Relaxed surfaces of Si3Ni3Al2 (R-3m)

Miller indices refer to the conventional cell with roughly a = 3.9 Å, c = 23.9 Å. A slab's termination, or an adsorbate's site, needn't be the most stable one. Unless it was free, the lattice is the bulk crystal's, which may come from another functional.

A (0001) slab (4 Al, 6 Ni and 6 Si atoms), relaxed in r2SCAN with the first 6 atoms held:
16
Lattice="3.8453 0 0 -1.9227 3.3302 0 0 0 28.6105" pbc="T T F"
Si 0 0 11.882
Ni 0 2.22 12.724
Si 1.923 1.11 13.565
Al 0 2.22 15.046
Ni 1.923 1.11 15.995
Si 0 0 16.751
Al 0 0 6.993
Ni 0 2.22 7.961
Si 1.923 1.11 8.604
Ni 0 0 9.47
Al 0 2.22 10.399
Ni 0 2.22 17.522
Al 1.923 1.11 18.46
Si 0 2.22 19.952
Ni 1.923 1.11 20.778
Si 0 0 21.373

A (10-14) slab (8 Al, 12 Ni and 12 Si atoms), relaxed in r2SCAN:
32
Lattice="3.8453 0 0 0 9.1982 0 0 0 24.971" pbc="T T F"
Al 0 3.526 7.097
Ni 1.923 4.832 7.598
Si 1.923 0.258 7.744
Si 0 5.995 8.03
Ni 0 1.444 8.223
Si 1.923 2.696 8.647
Ni 1.923 7.171 8.65
Al 0 8.537 9.197
Al 1.923 5.051 9.927
Ni 0 6.42 10.425
Si 0 1.726 10.498
Si 1.923 7.609 10.976
Ni 1.923 3.005 11.051
Si 0 4.261 11.577
Ni 0 8.766 11.653
Al 1.923 0.959 12.14
Al 0 6.631 12.831
Ni 1.923 8.023 13.318
Si 1.923 3.33 13.394
Ni 0 4.586 13.92
Si 0 9.18 13.995
Ni 1.923 1.17 14.546
Si 1.923 5.865 14.473
Al 0 2.54 15.044
Al 1.923 8.252 15.774
Ni 0 0.42 16.321
Si 0 4.895 16.324
Ni 1.923 6.147 16.748
Si 1.923 1.596 16.941
Si 0 7.333 17.227
Ni 0 2.759 17.373
Al 1.923 4.065 17.874

A (1 0 -1 10) slab (12 Al, 18 Ni and 18 Si atoms), relaxed in r2SCAN:
48
Lattice="3.8453 0 0 0 13.7155 0 0 0 23.9131" pbc="T T F"
Al 0 5.805 6.839
Si 0 2.935 6.934
Al 0 0.129 7.021
Ni 1.923 1.642 7.056
Ni 1.923 4.201 7.145
Si 0 8.405 7.102
Si 0 11.213 7.136
Ni 1.923 9.887 7.153
Si 1.923 0.198 8.917
Si 1.923 5.659 8.862
Al 1.923 8.423 8.894
Ni 0 4.307 8.969
Si 1.923 11.188 9.032
Al 1.923 2.852 9.094
Ni 0 6.935 9.109
Ni 0 12.566 9.095
Si 0 2.853 10.93
Ni 1.923 6.995 10.906
Al 0 11.149 10.916
Si 0 0.103 11.045
Ni 1.923 1.485 10.983
Al 0 5.514 11.05
Si 0 8.326 10.961
Ni 1.923 9.669 11.014
Al 1.923 0.116 12.863
Ni 0 4.144 12.93
Si 1.923 5.527 12.868
Ni 0 9.676 12.899
Si 1.923 2.777 12.983
Al 1.923 8.197 12.997
Si 1.923 11.019 12.952
Ni 0 12.35 13.007
Al 0 2.778 14.819
Ni 1.923 6.779 14.818
Ni 1.923 12.41 14.804
Ni 1.923 1.322 14.944
Si 0 8.158 14.881
Si 0 5.432 14.996
Al 0 10.923 15.02
Si 0 13.686 15.051
Ni 0 1.428 16.769
Si 1.923 8.132 16.777
Ni 0 9.459 16.76
Si 1.923 10.94 16.811
Ni 0 3.988 16.857
Al 1.923 5.501 16.892
Si 1.923 2.694 16.98
Al 1.923 13.54 17.074

A (10-17) slab (10 Al, 15 Ni and 15 Si atoms), relaxed in r2SCAN with the first 14 atoms held:
40
Lattice="3.8453 0 0 -1.9227 11.1924 0 0 0 25.3942" pbc="T T F"
Si 1.923 1.945 10.8
Ni 0 3.26 11.074
Al 1.923 4.714 11.214
Si 1.923 7.321 11.784
Ni 0 8.697 11.999
Si 1.923 10.073 12.213
Al 0 1.487 12.783
Ni 1.923 2.941 12.924
Si 0 4.257 13.197
Ni 1.923 5.572 13.47
Al 0 7.026 13.611
Si 0 9.633 14.18
Ni 1.923 11.009 14.395
Si 1.923 1.192 14.61
Si 1.923 2.905 7.202
Ni 0 4.176 7.347
Si 1.922 5.472 7.529
Al 1.922 8.057 7.873
Ni 0 9.524 8.183
Si 1.922 10.767 8.332
Ni 1.922 0.896 8.619
Al 0 2.36 8.783
Si 0 5.091 9.415
Ni 1.923 6.438 9.681
Si 0 7.797 9.756
Al 0 10.383 10.381
Ni 0 0.648 10.52
Al 1.923 3.798 15.232
Ni 0 5.281 15.257
Si 1.923 6.498 15.711
Ni 0 7.845 15.854
Al 1.923 9.303 15.983
Si 0 0.758 16.656
Ni 1.923 2.072 16.76
Si 0 3.475 17.033
Al 0 5.991 17.682
Ni 1.923 7.599 17.664
Si 0 8.783 18.111
Ni 1.923 10.069 18.197
Al 1.923 0.27 18.324

A (10-11) slab (16 Al, 24 Ni and 24 Si atoms), relaxed in r2SCAN:
64
Lattice="7.6907 0 0 -1.9227 8.1317 0 0 0 27.176" pbc="T T F"
Si 0.002 0.23 7
Si 1.91 3.322 7.895
Si 5.786 3.329 7.893
Ni 1.871 0.925 8.032
Ni 5.825 0.928 8.031
Al -0.003 6.64 8.234
Al 3.852 6.636 8.216
Ni 0.002 4.327 8.742
Ni 3.848 4.32 8.719
Al 3.849 1.974 8.886
Al 0.001 2.006 8.992
Ni 1.925 7.713 9.253
Ni 5.769 7.695 9.337
Si 1.931 5.334 9.565
Si 5.763 5.326 9.593
Si 1.937 0.455 10.263
Si 5.755 0.457 10.261
Si 0.001 3.794 10.99
Si 3.845 3.766 10.956
Ni 0 1.334 11.327
Ni 3.845 1.346 11.311
Al 1.923 7.047 11.568
Al 5.768 7.036 11.623
Ni 5.766 4.745 11.962
Ni 1.926 4.757 11.951
Al 1.923 2.458 12.24
Al 5.767 2.454 12.246
Ni 1.928 0.019 12.598
Ni 5.762 0.02 12.591
Si 0.003 5.737 12.919
Si 3.844 5.739 12.912
Si -0.001 0.909 13.591
Si 3.846 0.91 13.585
Si 1.92 4.213 14.257
Si 5.77 4.211 14.264
Ni 1.917 1.799 14.578
Ni 5.774 1.799 14.585
Al -0.001 7.492 14.936
Al 3.846 7.496 14.93
Ni -0.003 5.193 15.225
Ni 3.848 5.205 15.214
Al -0.001 2.903 15.608
Al 3.845 2.914 15.553
Ni 3.845 0.485 15.849
Ni 0 0.473 15.865
Si 1.922 6.156 16.186
Si 5.769 6.184 16.22
Si 1.909 1.363 16.913
Si 5.781 1.361 16.915
Si -0.008 4.616 17.611
Si 3.85 4.624 17.583
Ni 3.845 2.255 17.839
Ni -0.002 2.237 17.923
Al 1.922 7.944 18.184
Al 5.765 7.976 18.29
Ni 1.921 5.623 18.434
Ni 5.765 5.63 18.457
Al 1.926 3.31 18.941
Al 5.762 3.314 18.96
Ni 1.975 0.893 19.144
Ni 5.711 0.891 19.145
Si 0.013 6.628 19.281
Si 3.827 6.621 19.283
Si 3.844 1.589 20.176

A (11-20) slab (12 Al, 18 Ni and 18 Si atoms), relaxed in r2SCAN:
48
Lattice="6.6603 0 0 2.2201 8.0556 0 0 0 23.5934" pbc="T T F"
Si 0 0 6.914
Al 4.415 1.672 6.936
Al 4.466 6.384 6.936
Ni 2.169 0.761 6.99
Si 2.209 3.263 7.036
Si 6.671 4.793 7.036
Ni 6.711 7.294 6.99
Ni 4.44 4.028 7.131
Si 3.33 0 8.827
Ni 5.572 0.741 8.946
Al 1.125 1.71 8.863
Si 5.579 3.172 8.892
Si 3.301 4.883 8.892
Al 7.755 6.346 8.863
Ni 3.308 7.315 8.946
Ni 1.11 4.028 9.042
Si 0 0 10.847
Ni 2.233 0.738 10.828
Al 4.446 1.71 10.823
Ni 4.44 4.028 10.813
Al 4.434 6.346 10.823
Ni 6.647 7.318 10.828
Si 2.24 3.179 10.866
Si 6.64 4.877 10.866
Si 3.33 0 12.746
Si 5.57 3.179 12.728
Si 3.31 4.877 12.728
Ni 5.564 0.738 12.766
Al 1.116 1.71 12.77
Ni 1.11 4.028 12.78
Al 7.764 6.346 12.77
Ni 3.317 7.318 12.766
Ni 2.242 0.741 14.647
Ni 4.44 4.028 14.551
Ni 6.638 7.315 14.647
Al 4.455 1.71 14.73
Si 2.249 3.172 14.702
Si 6.632 4.883 14.702
Al 4.425 6.346 14.73
Si 0 0 14.766
Ni 1.11 4.028 16.462
Ni 5.5 0.761 16.603
Si 5.54 3.263 16.558
Si 3.341 4.793 16.558
Ni 3.381 7.294 16.603
Si 3.33 0 16.679
Al 1.085 1.672 16.658
Al 7.796 6.384 16.658
